Relaxed point defects in Co2MnSi (Fm-3m)

Each is one defect in a periodic cell, named by the atoms that it adds and removes. Nearby atoms may have rearranged, and its site needn't be the most stable one. Unless it was free, the lattice is the bulk crystal's, which may come from another functional.

One Co vacancy (Co31Mn16Si16, net moment 77 μB), relaxed in r2SCAN:
63
Lattice="-5.584 5.584 -5.584 5.584 5.584 -5.584 5.584 -5.584 -5.584" pbc="T T T"
Co 4.198 4.198 -15.355
Si 2.794 2.794 -13.955
Mn 5.575 2.788 -13.952
Mn 2.788 5.575 -13.952
Co 4.178 1.395 -12.554
Co 1.395 4.178 -12.554
Co 4.168 4.168 -12.544
Si 2.789 0.003 -11.165
Si 0.003 2.789 -11.165
Si 5.579 2.794 -11.17
Si 2.794 5.579 -11.17
Mn 5.575 5.575 -11.164
Mn 0.106 0.106 -11.062
Mn 2.686 2.686 -11.062
Co 4.178 -1.386 -9.773
Co 4.235 1.396 -9.772
Co 6.98 1.396 -9.772
Co 9.725 1.396 -9.772
Co -1.386 4.178 -9.773
Co 1.396 4.235 -9.772
Co 4.178 4.178 -9.771
Co 1.396 6.98 -9.772
Co 1.396 9.725 -9.772
Mn 2.686 0.106 -8.482
Mn 0.106 2.686 -8.482
Si 2.794 -2.787 -8.374
Mn 5.575 -2.783 -8.381
Si 0.003 0.003 -8.379
Si 5.579 -0.002 -8.374
Si -2.787 2.794 -8.374
Si 2.789 2.789 -8.379
Mn 5.589 2.801 -8.367
Mn -2.783 5.575 -8.381
Si -0.002 5.579 -8.374
Mn 2.801 5.589 -8.367
Si 5.582 5.582 -8.371
Co 4.198 -4.187 -6.97
Co 1.395 -1.386 -6.99
Co 4.168 -1.376 -7
Co -1.386 1.395 -6.99
Co 4.178 1.397 -6.99
Co 6.98 1.396 -6.98
Co -4.187 4.198 -6.97
Co -1.376 4.168 -7
Co 1.397 4.178 -6.99
Co 4.208 4.208 -6.96
Co 1.396 6.98 -6.98
Co 1.396 1.396 -6.933
Mn 2.788 -2.783 -5.593
Si 2.794 -0.002 -5.589
Mn 5.575 0.004 -5.593
Mn -2.783 2.788 -5.593
Si -0.002 2.794 -5.589
Mn 2.801 2.801 -5.58
Si 5.582 2.797 -5.586
Mn 0.004 5.575 -5.593
Si 2.797 5.582 -5.586
Co 1.396 -1.396 -4.188
Co -1.396 1.396 -4.188
Co 1.396 1.396 -4.188
Co 4.188 1.396 -4.188
Co 1.396 4.188 -4.188
Co 1.396 1.396 -1.443

One Mn vacancy (Co32Mn15Si16, net moment 79 μB), relaxed in r2SCAN:
63
Lattice="-5.584 5.584 -5.584 5.584 5.584 -5.584 5.584 -5.584 -5.584" pbc="T T T"
Co 4.218 4.218 -15.372
Si 2.796 2.796 -13.945
Mn 5.581 2.799 -13.949
Mn 2.799 5.581 -13.949
Co 6.986 1.406 -12.562
Co 1.406 6.986 -12.562
Co 4.182 1.404 -12.549
Co 1.404 4.182 -12.549
Co 4.172 4.172 -12.535
Si 5.588 2.797 -11.162
Si 2.797 5.588 -11.162
Mn 5.582 5.582 -11.155
Co 0.103 0.103 -11.065
Mn 2.703 2.703 -11.061
Co 4.182 -1.381 -9.764
Co 6.986 -1.394 -9.762
Co 4.237 1.402 -9.766
Co 6.992 1.405 -9.764
Co 9.78 1.362 -9.807
Co -1.381 4.182 -9.764
Co 1.402 4.237 -9.766
Co 4.182 4.182 -9.766
Co -1.394 6.986 -9.762
Co 1.405 6.992 -9.764
Co 1.362 9.78 -9.807
Mn 2.703 0.107 -8.465
Mn 0.107 2.703 -8.465
Si 2.796 -2.777 -8.372
Mn 5.581 -2.781 -8.369
Si 5.588 0.006 -8.371
Si -2.777 2.796 -8.372
Si 2.793 2.793 -8.375
Mn 5.593 2.809 -8.359
Mn -2.781 5.581 -8.369
Si 0.006 5.588 -8.371
Mn 2.809 5.593 -8.359
Si 0 0 -8.33
Co 4.218 -4.204 -6.95
Co 1.404 -1.381 -6.986
Co 4.172 -1.367 -6.996
Co -1.381 1.404 -6.986
Co 4.182 1.403 -6.986
Co -4.204 4.218 -6.95
Co -1.367 4.172 -6.996
Co 1.403 4.182 -6.986
Co 1.402 1.402 -6.931
Co 4.253 4.253 -6.915
Mn 2.799 -2.781 -5.587
Si 5.584 -2.746 -5.584
Si 2.797 0.006 -5.58
Mn 5.582 0.013 -5.586
Mn -2.781 2.799 -5.587
Si 0.006 2.797 -5.58
Mn 2.809 2.809 -5.575
Si 5.584 2.763 -5.584
Si -2.746 5.584 -5.584
Mn 0.013 5.582 -5.586
Si 2.763 5.584 -5.584
Co 1.406 -1.394 -4.182
Co -1.394 1.406 -4.182
Co 1.405 1.405 -4.176
Si 0 0 -2.821
Co 1.362 1.362 -1.388

One Si vacancy (Co32Mn16Si15, net moment 82 μB), relaxed in r2SCAN:
63
Lattice="-5.584 5.584 -5.584 5.584 5.584 -5.584 5.584 -5.584 -5.584" pbc="T T T"
Si 5.578 5.578 -13.959
Co 6.977 1.394 -12.56
Co 6.979 4.142 -12.562
Co 4.201 4.201 -12.564
Co 1.394 6.978 -12.56
Co 4.142 6.979 -12.562
Mn 5.578 -0.001 -11.161
Si 8.377 0.001 -11.161
Mn 2.805 2.805 -11.182
Si 5.587 2.794 -11.17
Mn -0.001 5.579 -11.161
Si 2.794 5.587 -11.17
Si 0.001 8.377 -11.161
Co 1.392 -1.391 -9.763
Co 4.17 -1.381 -9.753
Co -1.392 1.392 -9.763
Co 1.41 1.41 -9.796
Co 4.178 1.398 -9.761
Co 6.982 1.393 -9.773
Co -1.381 4.17 -9.753
Co 1.398 4.178 -9.761
Co 4.213 4.213 -9.796
Co 1.393 6.982 -9.773
Si 2.792 -2.792 -8.375
Mn 5.576 -2.786 -8.369
Si 8.376 -2.792 -8.375
Si 5.585 -0.006 -8.376
Mn 8.37 -0.008 -8.381
Co 2.785 2.785 -8.368
Mn 5.599 2.805 -8.388
Mn -2.786 5.576 -8.369
Si -0.006 5.585 -8.376
Mn 2.805 5.599 -8.388
Mn -0.008 8.37 -8.381
Mn 2.705 0.064 -8.288
Mn 0.064 2.705 -8.288
Co 4.19 -4.186 -6.976
Co 4.18 -1.391 -6.975
Co 6.977 -1.394 -6.981
Co 4.213 1.41 -6.993
Co -4.186 4.19 -6.976
Co -1.392 4.18 -6.975
Co 1.41 4.213 -6.993
Co 4.178 4.178 -6.981
Co -1.394 6.977 -6.981
Mn 0.109 0.109 -5.692
Mn 2.798 -2.798 -5.575
Si 5.578 -2.791 -5.584
Si 2.792 -0.006 -5.577
Mn 2.705 2.705 -5.647
Mn -2.798 2.798 -5.575
Si -0.006 2.792 -5.577
Si -2.791 5.578 -5.584
Mn 5.578 5.579 -5.582
Co 1.397 -1.383 -4.2
Co -1.383 1.397 -4.2
Co 4.18 1.392 -4.191
Co 1.392 4.18 -4.191
Co 4.17 4.17 -4.202
Co 1.395 1.395 -4.141
Si 2.792 -2.792 -2.791
Si 0.003 0.003 -2.793
Co 1.393 1.394 -1.393
